Relaxed structures from a DFT study of a Si vacancy near the interface of pseudomorphic Si0.75Ge0.25 on Si(001)

They can include metastable forms and reference structures, such as a clean host or a free molecule. Learned potentials proposed many of the starting structures, and made any amorphous part.

A periodic cell (Ge30Si209, charge -4), relaxed in r2SCAN:
239
Lattice="12.174 0 0 0 12.174 0 0 0 32.9198" pbc="T T T"
Si 7.924 0.601 0.684
Si 11.572 1.858 0.688
Si 3.047 3.036 0.705
Si 6.687 4.29 0.685
Ge 10.351 5.478 0.713
Si 1.838 6.688 0.706
Si 5.48 7.932 0.702
Ge 9.13 9.138 0.711
Ge 0.639 10.311 0.686
Si 4.278 11.57 0.71
Ge 0.011 0.025 2.09
Si 3.658 1.216 2.081
Ge 7.308 2.443 2.084
Si 10.967 3.632 2.109
Si 2.404 4.849 2.061
Si 6.104 6.108 2.055
Si 9.745 7.309 2.127
Si 1.227 8.478 2.113
Si 4.854 9.739 2.09
Si 8.47 10.977 2.092
Ge 4.244 5.497 3.443
Si 7.903 6.709 3.445
Si 1.86 0.612 3.472
Si 5.464 1.798 3.467
Si 9.159 3.03 3.484
Si 0.598 4.277 3.465
Si 11.573 7.894 3.486
Si 3.034 9.136 3.474
Si 6.666 10.351 3.47
Ge 10.301 11.568 3.506
Si 6.073 0 4.85
Si 7.279 8.51 4.804
Si 10.957 9.705 4.842
Si 2.452 10.971 4.834
Si 9.705 1.241 4.906
Ge 1.193 2.432 4.879
Ge 4.854 3.622 4.888
Ge 8.514 4.873 4.868
Si 12.159 6.072 4.869
Si 3.595 7.314 4.852
Si 7.87 0.635 6.24
Si 1.803 6.679 6.24
Ge 5.46 7.876 6.225
Ge 9.116 9.074 6.223
Ge 0.604 10.365 6.239
Si 4.244 11.612 6.217
Si 11.515 1.826 6.29
Si 3.011 3.046 6.301
Si 6.686 4.247 6.286
Si 10.36 5.463 6.274
Si 3.629 1.218 7.638
Si 7.277 2.429 7.644
Si 2.4 4.871 7.644
Si 9.688 7.24 7.648
Si 1.181 8.491 7.603
Ge 4.853 9.777 7.62
Ge 8.508 10.967 7.64
Si 12.147 0.023 7.663
Si 10.928 3.646 7.664
Si 6.047 6.04 7.655
Si 1.806 0.623 9.014
Si 5.446 1.843 9.006
Si 9.092 3.028 9.028
Si 0.584 4.262 9.027
Si 4.226 5.431 9.022
Si 7.866 6.642 9.009
Ge 11.524 7.909 9.027
Ge 2.975 9.136 9.024
Si 6.677 10.344 9.032
Si 10.347 11.568 9.046
Ge 6.07 0.011 10.41
Si 9.696 1.201 10.393
Si 1.22 2.444 10.386
Si 4.823 3.623 10.421
Si 8.435 4.835 10.396
Si 12.159 6.067 10.415
Ge 3.616 7.258 10.44
Ge 7.266 8.492 10.42
Si 10.914 9.752 10.44
Si 2.339 10.975 10.403
Si 7.909 0.616 11.81
Ge 11.557 1.785 11.771
Si 3.004 3.023 11.81
Si 6.629 4.253 11.805
Ge 10.275 5.504 11.771
Si 1.766 6.665 11.828
Si 5.442 7.866 11.845
Si 9.097 9.15 11.812
Si 0.571 10.326 11.802
Ge 4.173 11.558 11.809
Si 3.545 1.195 13.218
Si 7.273 2.433 13.155
Ge 10.916 3.644 13.202
Si 2.411 4.85 13.178
Si 6.015 6.057 13.223
Si 9.654 7.331 13.185
Si 1.187 8.508 13.172
Ge 4.804 9.691 13.248
Si 8.479 10.962 13.181
Si 12.146 12.122 13.193
Si 0.615 4.242 14.537
Si 10.311 11.547 14.534
Si 1.765 0.494 14.612
Ge 5.43 1.806 14.562
Si 9.048 3.06 14.557
Si 4.169 5.497 14.617
Si 7.847 6.699 14.561
Ge 11.508 7.933 14.568
Si 2.942 9.077 14.641
Si 6.678 10.345 14.58
Ge 9.681 1.212 15.931
Ge 1.199 2.402 15.933
Si 4.837 3.671 15.944
Si 8.482 4.88 15.924
Si 7.234 8.514 15.943
Ge 0.013 6.041 15.961
Si 10.896 9.785 15.96
Si 6.018 12.121 15.967
Si 3.483 7.281 16.065
Si 2.279 10.836 16.061
Si 7.84 0.574 17.323
Si 11.53 1.834 17.328
Si 3.056 3.032 17.315
Si 6.673 4.275 17.29
Si 10.296 5.488 17.292
Si 5.396 7.909 17.304
Si 9.083 9.102 17.28
Si 4.174 11.496 17.316
Si 0.452 10.154 17.517
Si 1.64 6.786 17.552
Si 7.294 2.442 18.647
Si 2.455 4.868 18.645
Si 10.028 7.41 18.625
Si 12.127 12.161 18.643
Si 3.636 1.189 18.656
Si 10.965 3.683 18.656
Si 6.154 6.125 18.654
Si 4.684 9.665 18.712
Si 8.471 10.92 18.663
Si 0.304 8.217 19.339
Si 8.083 6.766 19.929
Si 1.804 0.582 20.009
Si 5.474 1.822 20.006
Si 9.139 3.059 19.999
Si 0.646 4.274 20.02
Si 4.301 5.506 20.003
Si 2.746 9.024 20.028
Si 6.611 10.31 19.997
Si 10.325 11.558 20.023
Si 0.149 6.29 21.132
Si 11.17 9.659 21.136
Si 8.587 4.927 21.322
Si 7.379 8.526 21.333
Si 9.749 1.231 21.355
Si 1.237 2.429 21.354
Si 4.902 3.671 21.354
Si 3.691 7.333 21.371
Si 2.46 10.939 21.371
Si 6.104 12.169 21.357
Si 10.488 5.583 22.568
Si 9.293 9.139 22.578
Si 7.94 0.612 22.71
Si 11.588 1.839 22.712
Si 3.072 3.053 22.71
Si 6.755 4.288 22.689
Si 1.868 6.687 22.699
Si 5.548 7.918 22.695
Si 0.614 10.377 22.699
Si 4.285 11.575 22.714
Si 11.011 3.729 23.996
Si 9.804 7.327 24.003
Si 1.254 8.536 24.041
Si 8.608 10.933 24.005
Si 0.026 0.015 24.077
Si 3.687 1.23 24.072
Si 7.344 2.454 24.056
Si 2.467 4.878 24.074
Si 6.131 6.096 24.065
Si 4.92 9.742 24.057
Si 1.857 0.625 25.431
Si 5.518 1.844 25.424
Si 9.189 3.085 25.384
Si 0.639 4.273 25.422
Si 4.301 5.485 25.424
Si 7.979 6.71 25.392
Si 11.605 7.927 25.408
Si 3.08 9.138 25.41
Si 6.766 10.349 25.39
Si 10.378 11.578 25.425
Si 6.136 0.001 26.763
Si 9.774 1.247 26.766
Si 1.244 2.449 26.791
Si 4.904 3.662 26.791
Si 8.56 4.884 26.77
Si 0.028 6.101 26.782
Si 3.684 7.314 26.779
Si 7.352 8.525 26.767
Si 10.99 9.746 26.781
Si 2.471 10.963 26.78
Si 7.947 0.629 28.134
Si 6.732 4.272 28.144
Si 10.377 5.484 28.146
Si 1.856 6.707 28.145
Si 5.517 7.919 28.132
Si 9.164 9.14 28.146
Si 0.642 10.356 28.144
Si 4.301 11.574 28.136
Si 11.593 1.837 28.151
Si 3.074 3.057 28.15
Si 0.027 0.006 29.51
Si 3.679 1.223 29.508
Si 7.324 2.441 29.512
Si 10.977 3.659 29.521
Si 2.458 4.881 29.513
Si 6.105 6.093 29.507
Si 9.756 7.306 29.509
Si 1.244 8.53 29.512
Si 4.9 9.741 29.498
Si 8.548 10.972 29.505
Si 1.851 0.615 30.877
Si 5.496 1.835 30.884
Si 9.144 3.046 30.881
Si 0.635 4.27 30.88
Si 4.279 5.489 30.884
Si 7.924 6.704 30.872
Si 11.584 7.912 30.866
Si 3.077 9.132 30.872
Si 6.716 10.36 30.869
Si 10.372 11.579 30.873
Si 6.099 0.001 32.246
Si 1.232 2.438 32.244
Si 8.505 4.869 32.23
Si 0.03 6.098 32.238
Si 7.288 8.522 32.23
Si 10.964 9.737 32.21
Si 2.486 10.963 32.229
Si 9.754 1.22 32.25
Si 4.868 3.656 32.252
Si 3.662 7.309 32.258

A periodic cell (Ge30Si209, charge -4), relaxed in r2SCAN:
239
Lattice="12.174 0 0 0 12.174 0 0 0 32.9198" pbc="T T T"
Si 7.914 0.604 0.684
Si 11.56 1.861 0.688
Si 3.035 3.038 0.706
Si 6.677 4.292 0.686
Ge 10.342 5.48 0.714
Si 1.828 6.689 0.709
Si 5.47 7.932 0.705
Ge 9.121 9.141 0.711
Ge 0.628 10.313 0.688
Si 4.267 11.571 0.713
Ge 0.011 0.03 2.09
Si 3.659 1.219 2.082
Ge 7.31 2.446 2.085
Si 10.97 3.635 2.11
Si 2.407 4.852 2.064
Si 6.106 6.111 2.057
Si 9.748 7.313 2.126
Si 1.229 8.48 2.114
Si 4.855 9.74 2.092
Si 8.471 10.98 2.092
Ge 4.252 5.49 3.446
Si 7.912 6.704 3.446
Si 1.867 0.604 3.473
Si 5.471 1.792 3.467
Si 9.167 3.024 3.484
Si 0.608 4.269 3.467
Si 11.582 7.886 3.487
Si 3.041 9.128 3.477
Si 6.673 10.344 3.47
Ge 10.308 11.562 3.506
Si 7.296 8.505 4.806
Si 10.976 9.7 4.841
Si 2.468 10.965 4.836
Si 6.09 12.168 4.85
Si 9.725 1.236 4.904
Ge 1.218 2.425 4.883
Ge 4.875 3.616 4.892
Ge 8.535 4.869 4.868
Si 0.008 6.065 4.87
Si 3.613 7.307 4.858
Si 7.894 0.622 6.237
Si 1.827 6.66 6.247
Ge 5.484 7.863 6.231
Ge 9.14 9.063 6.221
Ge 0.626 10.349 6.241
Si 4.266 11.598 6.219
Si 11.542 1.809 6.287
Si 3.042 3.028 6.308
Si 6.715 4.234 6.287
Si 10.39 5.445 6.273
Si 3.67 1.2 7.649
Si 7.315 2.416 7.643
Si 9.729 7.228 7.64
Si 1.215 8.476 7.605
Ge 4.885 9.768 7.625
Ge 8.545 10.959 7.637
Si 0.007 0.009 7.664
Si 10.968 3.627 7.663
Si 2.434 4.85 7.652
Si 6.081 6.025 7.657
Si 1.843 0.6 9.017
Si 5.499 1.821 9.015
Si 9.142 2.994 9.025
Si 0.623 4.229 9.037
Si 4.266 5.403 9.029
Si 7.914 6.624 8.998
Ge 11.563 7.888 9.029
Ge 3.011 9.114 9.029
Si 6.718 10.334 9.027
Si 10.387 11.547 9.049
Si 9.753 1.175 10.409
Si 1.259 2.409 10.405
Si 4.867 3.593 10.432
Si 8.495 4.81 10.372
Si 0.034 6.044 10.414
Ge 3.662 7.233 10.441
Ge 7.324 8.48 10.398
Si 10.967 9.735 10.442
Si 2.386 10.957 10.406
Ge 6.148 12.171 10.427
Ge 11.61 1.731 11.809
Si 3.045 2.981 11.827
Si 6.706 4.217 11.779
Ge 10.326 5.469 11.761
Si 1.812 6.639 11.833
Si 5.511 7.845 11.815
Si 9.147 9.132 11.806
Si 0.623 10.302 11.811
Ge 4.233 11.553 11.792
Si 7.997 0.575 11.853
Si 3.586 1.151 13.244
Si 7.341 2.416 13.161
Ge 10.966 3.617 13.204
Si 2.449 4.815 13.181
Si 6.104 6.027 13.172
Si 9.705 7.305 13.156
Si 1.248 8.488 13.175
Ge 4.893 9.687 13.194
Si 8.606 10.917 13.243
Si 0.036 12.065 13.251
Ge 5.483 1.806 14.547
Si 4.27 5.456 14.538
Si 7.911 6.676 14.541
Ge 11.538 7.914 14.544
Si 9.118 3.018 14.578
Si 0.654 4.193 14.559
Si 3.046 9.1 14.58
Si 6.744 10.337 14.562
Si 1.835 0.403 14.679
Si 10.455 11.409 14.675
Ge 9.773 1.153 15.946
Si 4.869 3.667 15.929
Si 8.531 4.86 15.922
Ge 0.05 6.037 15.931
Si 3.636 7.268 15.902
Si 7.304 8.504 15.912
Si 6.101 12.139 15.935
Ge 1.237 2.342 15.953
Si 2.353 10.719 16.146
Si 11.152 9.632 16.168
Si 7.898 0.578 17.311
Si 3.045 3.13 17.31
Si 6.693 4.281 17.279
Si 10.351 5.433 17.298
Si 1.758 7.006 17.295
Si 5.452 7.943 17.258
Si 9.137 9.095 17.258
Si 4.251 11.57 17.259
Si 11.621 1.654 17.382
Si 0.918 9.44 17.972
Si 3.634 1.25 18.63
Si 7.298 2.442 18.634
Si 10.977 3.581 18.64
Si 2.379 5.046 18.581
Si 6.067 6.121 18.624
Si 9.737 7.297 18.648
Si 4.859 9.777 18.648
Si 8.543 10.93 18.649
Si 0.1 11.88 18.663
Si 11.639 8.142 19.76
Si 2.848 9.28 19.768
Si 1.798 0.653 19.997
Si 5.458 1.86 19.988
Si 9.122 3.062 19.996
Si 0.6 4.346 19.964
Si 4.213 5.556 19.967
Si 7.893 6.721 19.986
Si 6.696 10.367 19.991
Si 10.362 11.594 20.007
Si 12.167 6.261 21.204
Si 3.551 7.452 21.212
Si 6.08 0.03 21.347
Si 1.21 2.509 21.323
Si 4.842 3.713 21.323
Si 8.509 4.903 21.339
Si 10.925 9.75 21.335
Si 2.448 11.003 21.33
Si 9.725 1.243 21.351
Si 7.286 8.548 21.353
Si 10.367 5.573 22.629
Si 1.8 6.769 22.637
Si 5.401 7.972 22.639
Si 7.9 0.645 22.71
Si 11.561 1.881 22.688
Si 3.029 3.096 22.697
Si 6.674 4.303 22.692
Si 9.113 9.161 22.712
Si 0.596 10.392 22.672
Si 4.251 11.606 22.709
Si 12.166 0.041 24.044
Si 10.953 3.73 24.017
Si 2.413 4.941 24.024
Si 6.041 6.146 24.023
Si 1.201 8.569 24.041
Si 3.642 1.265 24.058
Si 7.284 2.478 24.059
Si 9.724 7.336 24.057
Si 4.857 9.776 24.058
Si 8.506 10.99 24.069
Si 1.814 0.649 25.416
Si 5.464 1.866 25.427
Si 9.127 3.099 25.395
Si 0.599 4.313 25.401
Si 4.237 5.522 25.405
Si 7.882 6.731 25.399
Si 11.555 7.95 25.414
Si 3.026 9.167 25.415
Si 6.681 10.377 25.427
Si 10.342 11.607 25.416
Si 6.071 0.031 26.785
Si 9.732 1.266 26.769
Si 1.205 2.481 26.77
Si 4.85 3.694 26.777
Si 8.496 4.905 26.771
Si 12.161 6.124 26.78
Si 3.638 7.341 26.779
Si 7.296 8.549 26.783
Si 10.948 9.775 26.78
Si 2.423 10.993 26.779
Si 7.905 0.641 28.137
Si 11.558 1.864 28.141
Si 3.032 3.077 28.144
Si 6.679 4.286 28.145
Si 10.33 5.505 28.136
Si 1.817 6.726 28.146
Si 5.469 7.935 28.144
Si 9.124 9.159 28.146
Si 0.602 10.378 28.145
Si 4.248 11.594 28.151
Si 12.169 0.032 29.506
Si 3.641 1.248 29.513
Si 7.288 2.456 29.511
Si 10.943 3.682 29.514
Si 2.426 4.899 29.512
Si 6.071 6.107 29.512
Si 9.726 7.325 29.507
Si 1.213 8.55 29.513
Si 4.863 9.76 29.507
Si 8.515 10.988 29.508
Si 1.821 0.628 30.88
Si 5.468 1.844 30.887
Si 9.116 3.058 30.877
Si 0.605 4.282 30.877
Si 4.25 5.496 30.887
Si 7.898 6.714 30.871
Si 11.559 7.924 30.866
Si 3.047 9.142 30.879
Si 6.688 10.369 30.872
Si 10.347 11.593 30.87
Si 6.082 0.011 32.249
Si 9.737 1.234 32.248
Si 1.212 2.453 32.245
Si 8.49 4.881 32.229
Si 0.015 6.111 32.238
Si 7.272 8.531 32.232
Si 10.949 9.75 32.208
Si 2.468 10.976 32.232
Si 4.852 3.665 32.255
Si 3.645 7.317 32.261

A periodic cell (Ge30Si209, charge -3, net moment 1 μB), relaxed in r2SCAN:
239
Lattice="12.174 0 0 0 12.174 0 0 0 32.9198" pbc="T T T"
Si 7.916 0.598 0.685
Si 11.564 1.854 0.69
Si 3.038 3.032 0.708
Si 6.679 4.286 0.687
Ge 10.343 5.474 0.712
Si 1.828 6.684 0.708
Si 5.47 7.924 0.706
Ge 9.121 9.134 0.712
Ge 0.629 10.308 0.689
Si 4.269 11.565 0.714
Ge 0.013 0.027 2.091
Si 3.659 1.216 2.084
Ge 7.311 2.443 2.086
Si 10.969 3.633 2.108
Si 2.407 4.85 2.064
Si 6.106 6.107 2.058
Si 9.75 7.309 2.124
Si 1.23 8.479 2.112
Si 4.857 9.739 2.091
Si 8.473 10.979 2.091
Ge 4.249 5.498 3.446
Si 7.91 6.712 3.445
Si 1.864 0.613 3.475
Si 5.47 1.8 3.468
Si 9.164 3.032 3.484
Si 0.603 4.278 3.466
Si 11.58 7.897 3.484
Si 3.04 9.138 3.474
Si 6.672 10.356 3.469
Ge 10.306 11.571 3.506
Si 7.297 8.52 4.801
Si 10.974 9.713 4.841
Si 2.467 10.977 4.837
Si 6.088 0.007 4.852
Si 9.721 1.248 4.906
Ge 1.21 2.438 4.881
Ge 4.87 3.628 4.89
Ge 8.531 4.88 4.866
Si 0.003 6.08 4.867
Si 3.612 7.322 4.852
Si 7.888 0.645 6.24
Si 1.821 6.687 6.24
Ge 5.481 7.89 6.22
Ge 9.136 9.086 6.22
Ge 0.621 10.373 6.24
Si 4.262 11.62 6.219
Si 11.534 1.832 6.289
Si 3.031 3.053 6.302
Si 6.706 4.257 6.282
Si 10.381 5.47 6.269
Si 3.658 1.23 7.642
Si 7.304 2.444 7.644
Si 2.428 4.883 7.643
Si 6.081 6.06 7.644
Si 9.722 7.255 7.64
Si 1.209 8.503 7.603
Ge 4.883 9.79 7.621
Ge 8.54 10.982 7.637
Si 0.002 0.035 7.665
Si 10.956 3.657 7.662
Si 1.835 0.637 9.017
Si 5.478 1.858 9.009
Si 9.123 3.041 9.027
Si 0.612 4.273 9.026
Si 4.261 5.455 9.009
Si 7.903 6.659 9
Ge 11.555 7.922 9.025
Ge 3.005 9.15 9.024
Si 6.712 10.36 9.027
Si 10.379 11.584 9.05
Ge 6.12 0.028 10.41
Si 9.735 1.222 10.398
Si 1.253 2.462 10.39
Si 4.866 3.657 10.406
Si 8.482 4.858 10.389
Si 0.025 6.084 10.413
Ge 3.655 7.275 10.437
Ge 7.314 8.51 10.411
Si 10.956 9.768 10.439
Si 2.38 10.991 10.403
Si 7.96 0.627 11.822
Ge 11.592 1.806 11.784
Si 3.047 3.073 11.789
Si 6.677 4.276 11.79
Ge 10.32 5.523 11.77
Si 1.805 6.687 11.827
Si 5.493 7.883 11.828
Si 9.142 9.166 11.812
Si 0.611 10.345 11.802
Ge 4.222 11.578 11.8
Si 7.321 2.462 13.145
Si 3.609 1.253 13.169
Ge 10.965 3.677 13.215
Si 2.445 4.881 13.189
Si 6.065 6.077 13.209
Si 9.71 7.352 13.186
Si 1.237 8.532 13.173
Ge 4.867 9.708 13.231
Si 8.554 10.973 13.199
Si 0.014 12.138 13.198
Si 1.836 0.576 14.545
Ge 5.474 1.847 14.543
Si 7.9 6.711 14.548
Si 9.093 3.071 14.556
Si 0.648 4.293 14.574
Si 4.219 5.534 14.605
Ge 11.56 7.955 14.577
Si 3.008 9.113 14.618
Si 6.738 10.361 14.573
Si 10.392 11.521 14.585
Ge 9.734 1.218 15.923
Ge 1.228 2.425 15.93
Si 4.853 3.698 15.938
Si 8.505 4.887 15.919
Si 7.319 8.528 15.934
Si 6.09 12.165 15.933
Ge 0.061 6.104 16.018
Si 3.533 7.314 16.049
Si 11.064 9.776 16.047
Si 2.395 10.954 15.953
Si 7.891 0.593 17.308
Si 11.568 1.819 17.33
Si 3.061 3.075 17.318
Si 6.686 4.283 17.286
Si 10.316 5.47 17.296
Si 5.459 7.935 17.275
Si 9.166 9.117 17.292
Si 4.257 11.561 17.266
Si 0.772 10.197 17.484
Si 1.703 6.916 17.591
Si 3.654 1.216 18.637
Si 7.297 2.442 18.641
Si 2.405 4.915 18.64
Si 6.074 6.108 18.644
Si 0.032 12.132 18.614
Si 10.951 3.655 18.656
Si 9.793 7.304 18.671
Si 4.818 9.739 18.651
Si 8.526 10.937 18.65
Si 11.812 7.861 19.778
Si 2.824 9.133 19.771
Si 1.822 0.606 19.998
Si 5.473 1.829 20.001
Si 9.129 3.027 20.005
Si 0.611 4.255 20.016
Si 4.237 5.497 19.999
Si 7.924 6.698 19.983
Si 6.677 10.337 19.984
Si 10.383 11.527 19.985
Si 3.58 7.385 21.249
Si 11.034 9.629 21.233
Si 9.748 1.182 21.344
Si 12.154 6.108 21.317
Si 7.299 8.515 21.347
Si 2.441 10.911 21.289
Si 6.087 12.166 21.349
Si 1.216 2.425 21.355
Si 4.861 3.666 21.351
Si 8.517 4.866 21.352
Si 9.179 9.113 22.648
Si 7.918 0.592 22.706
Si 11.564 1.811 22.71
Si 3.04 3.043 22.711
Si 6.691 4.257 22.71
Si 10.355 5.47 22.698
Si 1.82 6.698 22.67
Si 5.431 7.914 22.657
Si 0.61 10.328 22.66
Si 4.243 11.551 22.682
Si 6.066 6.098 24.044
Si 9.738 7.299 24.05
Si 1.216 8.516 24.045
Si 4.865 9.732 24.048
Si 8.542 10.926 24.041
Si 0 12.144 24.047
Si 3.651 1.204 24.055
Si 7.305 2.424 24.065
Si 10.951 3.643 24.065
Si 2.431 4.882 24.052
Si 1.822 0.597 25.415
Si 5.476 1.814 25.422
Si 9.129 3.032 25.43
Si 0.608 4.26 25.419
Si 4.257 5.475 25.42
Si 7.905 6.694 25.408
Si 11.565 7.908 25.416
Si 3.039 9.125 25.414
Si 6.702 10.332 25.404
Si 10.35 11.553 25.421
Si 9.738 1.204 26.789
Si 1.217 2.429 26.779
Si 4.869 3.646 26.781
Si 8.514 4.865 26.779
Si 12.17 6.084 26.785
Si 3.649 7.302 26.782
Si 7.304 8.514 26.781
Si 10.957 9.729 26.787
Si 2.436 10.95 26.783
Si 6.09 12.158 26.778
Si 7.909 0.598 28.149
Si 11.567 1.823 28.149
Si 3.044 3.039 28.146
Si 6.691 4.254 28.149
Si 10.341 5.47 28.145
Si 1.825 6.694 28.148
Si 5.477 7.905 28.144
Si 9.129 9.125 28.149
Si 0.611 10.343 28.148
Si 4.262 11.559 28.147
Si 3.654 1.215 29.514
Si 7.299 2.425 29.514
Si 10.954 3.648 29.519
Si 2.436 4.867 29.51
Si 6.078 6.079 29.513
Si 9.732 7.295 29.511
Si 1.22 8.52 29.515
Si 4.872 9.73 29.508
Si 8.52 10.951 29.519
Si 0.005 12.171 29.512
Si 1.83 0.606 30.881
Si 5.475 1.824 30.889
Si 9.124 3.036 30.88
Si 0.614 4.261 30.878
Si 4.255 5.476 30.887
Si 7.901 6.693 30.873
Si 11.562 7.904 30.867
Si 3.053 9.122 30.879
Si 6.691 10.345 30.879
Si 10.352 11.57 30.875
Si 1.22 2.435 32.246
Si 8.494 4.863 32.23
Si 0.019 6.093 32.238
Si 7.275 8.511 32.236
Si 10.953 9.732 32.213
Si 2.473 10.958 32.234
Si 9.743 1.216 32.251
Si 4.857 3.65 32.256
Si 3.649 7.301 32.261
Si 6.087 12.168 32.252

A periodic cell (Ge30Si209, charge -3, net moment 1 μB), relaxed in r2SCAN:
239
Lattice="12.174 0 0 0 12.174 0 0 0 32.9198" pbc="T T T"
Si 7.923 0.601 0.684
Si 11.572 1.857 0.689
Si 3.046 3.036 0.706
Si 6.686 4.29 0.686
Ge 10.35 5.478 0.713
Si 1.837 6.688 0.706
Si 5.479 7.931 0.702
Ge 9.129 9.138 0.712
Ge 0.638 10.311 0.686
Si 4.277 11.569 0.71
Ge 0.011 0.025 2.09
Si 3.657 1.216 2.081
Ge 7.308 2.443 2.084
Si 10.967 3.632 2.108
Si 2.404 4.85 2.062
Si 6.104 6.109 2.055
Si 9.746 7.309 2.125
Si 1.228 8.479 2.111
Si 4.855 9.74 2.089
Si 8.47 10.978 2.092
Ge 4.244 5.497 3.444
Si 7.904 6.708 3.446
Si 1.859 0.611 3.473
Si 5.464 1.797 3.467
Si 9.158 3.029 3.485
Si 0.597 4.276 3.466
Si 11.574 7.894 3.485
Si 3.035 9.136 3.473
Si 6.666 10.351 3.47
Ge 10.302 11.567 3.506
Si 7.28 8.51 4.804
Si 10.958 9.705 4.842
Si 2.452 10.971 4.835
Si 6.074 0 4.851
Si 9.706 1.24 4.906
Ge 1.194 2.432 4.88
Ge 4.854 3.622 4.889
Ge 8.515 4.873 4.868
Si 12.162 6.073 4.869
Si 3.597 7.315 4.852
Si 7.871 0.634 6.241
Si 1.804 6.679 6.241
Ge 5.461 7.876 6.225
Ge 9.116 9.074 6.222
Ge 0.604 10.364 6.239
Si 4.245 11.61 6.217
Si 11.515 1.824 6.289
Si 3.012 3.045 6.301
Si 6.688 4.246 6.285
Si 10.362 5.462 6.272
Si 3.63 1.217 7.638
Si 7.278 2.429 7.645
Si 2.402 4.871 7.645
Si 9.691 7.24 7.646
Si 1.182 8.491 7.603
Ge 4.855 9.777 7.62
Ge 8.51 10.966 7.639
Si 12.148 0.021 7.663
Si 10.929 3.645 7.665
Si 6.05 6.04 7.653
Si 1.807 0.622 9.014
Si 5.447 1.842 9.007
Si 9.093 3.027 9.029
Si 0.585 4.26 9.027
Si 4.228 5.43 9.022
Si 7.869 6.641 9.009
Ge 11.526 7.908 9.028
Ge 2.977 9.135 9.024
Si 6.678 10.343 9.031
Si 10.349 11.566 9.046
Ge 6.071 0.01 10.41
Si 9.698 1.2 10.393
Si 1.221 2.443 10.387
Si 4.825 3.622 10.421
Si 8.438 4.836 10.397
Si 12.161 6.066 10.416
Ge 3.618 7.257 10.439
Ge 7.268 8.492 10.419
Si 10.917 9.752 10.44
Si 2.341 10.974 10.402
Si 7.91 0.614 11.809
Ge 11.559 1.784 11.771
Si 3.006 3.021 11.81
Si 6.631 4.252 11.804
Ge 10.278 5.503 11.771
Si 1.768 6.664 11.828
Si 5.445 7.865 11.844
Si 9.099 9.149 11.812
Si 0.573 10.325 11.802
Ge 4.174 11.556 11.808
Si 3.547 1.194 13.218
Si 7.275 2.433 13.155
Ge 10.918 3.643 13.202
Si 2.413 4.849 13.178
Si 6.016 6.057 13.223
Si 9.656 7.331 13.185
Si 1.189 8.508 13.172
Ge 4.806 9.691 13.248
Si 8.481 10.961 13.182
Si 12.147 12.121 13.193
Si 0.616 4.241 14.537
Si 10.312 11.547 14.535
Si 1.766 0.494 14.612
Ge 5.432 1.805 14.561
Si 9.05 3.059 14.557
Si 4.17 5.497 14.617
Si 7.848 6.698 14.561
Ge 11.51 7.932 14.568
Si 2.944 9.076 14.641
Si 6.68 10.344 14.58
Ge 9.682 1.212 15.931
Ge 1.2 2.402 15.934
Si 4.839 3.67 15.943
Si 8.484 4.88 15.923
Si 7.236 8.514 15.943
Ge 0.014 6.04 15.96
Si 10.897 9.785 15.96
Si 6.019 12.121 15.967
Si 3.484 7.281 16.064
Si 2.28 10.835 16.061
Si 7.841 0.574 17.322
Si 11.53 1.834 17.328
Si 3.057 3.031 17.314
Si 6.674 4.275 17.289
Si 10.297 5.488 17.291
Si 5.397 7.908 17.304
Si 9.084 9.103 17.28
Si 4.174 11.495 17.316
Si 0.453 10.154 17.516
Si 1.64 6.785 17.551
Si 7.294 2.442 18.647
Si 2.456 4.868 18.644
Si 10.029 7.41 18.624
Si 12.127 12.16 18.643
Si 3.636 1.189 18.656
Si 10.965 3.683 18.656
Si 6.154 6.125 18.653
Si 4.684 9.665 18.712
Si 8.471 10.921 18.664
Si 0.304 8.218 19.338
Si 8.084 6.766 19.93
Si 1.803 0.582 20.009
Si 5.474 1.822 20.006
Si 9.139 3.059 19.999
Si 0.646 4.275 20.02
Si 4.301 5.506 20.003
Si 2.744 9.025 20.028
Si 6.61 10.31 19.998
Si 10.324 11.558 20.024
Si 0.148 6.291 21.132
Si 11.169 9.66 21.136
Si 8.586 4.928 21.322
Si 7.378 8.527 21.333
Si 9.748 1.232 21.355
Si 1.236 2.43 21.354
Si 4.902 3.671 21.354
Si 3.69 7.333 21.371
Si 2.458 10.94 21.372
Si 6.103 12.17 21.358
Si 10.487 5.584 22.569
Si 9.292 9.14 22.578
Si 7.938 0.613 22.71
Si 11.586 1.84 22.712
Si 3.07 3.054 22.71
Si 6.754 4.289 22.689
Si 1.866 6.688 22.699
Si 5.546 7.919 22.695
Si 0.612 10.378 22.7
Si 4.283 11.576 22.715
Si 11.01 3.729 23.996
Si 9.803 7.329 24.003
Si 1.252 8.537 24.041
Si 8.607 10.934 24.005
Si 0.024 0.016 24.077
Si 3.685 1.231 24.073
Si 7.342 2.455 24.056
Si 2.465 4.879 24.074
Si 6.13 6.097 24.065
Si 4.918 9.743 24.057
Si 1.854 0.626 25.431
Si 5.516 1.845 25.424
Si 9.187 3.086 25.384
Si 0.637 4.274 25.422
Si 4.299 5.486 25.424
Si 7.977 6.711 25.392
Si 11.604 7.928 25.408
Si 3.078 9.139 25.41
Si 6.765 10.349 25.389
Si 10.376 11.579 25.426
Si 6.135 0.002 26.763
Si 9.772 1.248 26.767
Si 1.242 2.45 26.791
Si 4.902 3.664 26.791
Si 8.559 4.885 26.771
Si 0.026 6.102 26.782
Si 3.682 7.315 26.779
Si 7.35 8.527 26.767
Si 10.988 9.747 26.781
Si 2.469 10.965 26.779
Si 7.944 0.63 28.135
Si 6.73 4.273 28.144
Si 10.375 5.485 28.147
Si 1.855 6.708 28.145
Si 5.515 7.92 28.131
Si 9.162 9.141 28.147
Si 0.641 10.357 28.144
Si 4.299 11.574 28.135
Si 11.591 1.838 28.151
Si 3.072 3.058 28.151
Si 0.025 0.006 29.51
Si 3.678 1.224 29.508
Si 7.322 2.442 29.512
Si 10.976 3.66 29.521
Si 2.457 4.882 29.514
Si 6.104 6.094 29.507
Si 9.755 7.308 29.509
Si 1.242 8.531 29.512
Si 4.899 9.742 29.498
Si 8.546 10.973 29.505
Si 1.85 0.614 30.876
Si 5.494 1.835 30.884
Si 9.143 3.046 30.881
Si 0.633 4.27 30.88
Si 4.277 5.489 30.884
Si 7.922 6.704 30.872
Si 11.583 7.913 30.866
Si 3.076 9.132 30.872
Si 6.714 10.36 30.869
Si 10.37 11.579 30.873
Si 6.098 0.002 32.247
Si 1.231 2.439 32.245
Si 8.504 4.87 32.23
Si 0.029 6.099 32.239
Si 7.287 8.523 32.231
Si 10.963 9.738 32.212
Si 2.485 10.963 32.229
Si 9.753 1.221 32.251
Si 4.867 3.657 32.253
Si 3.662 7.309 32.257
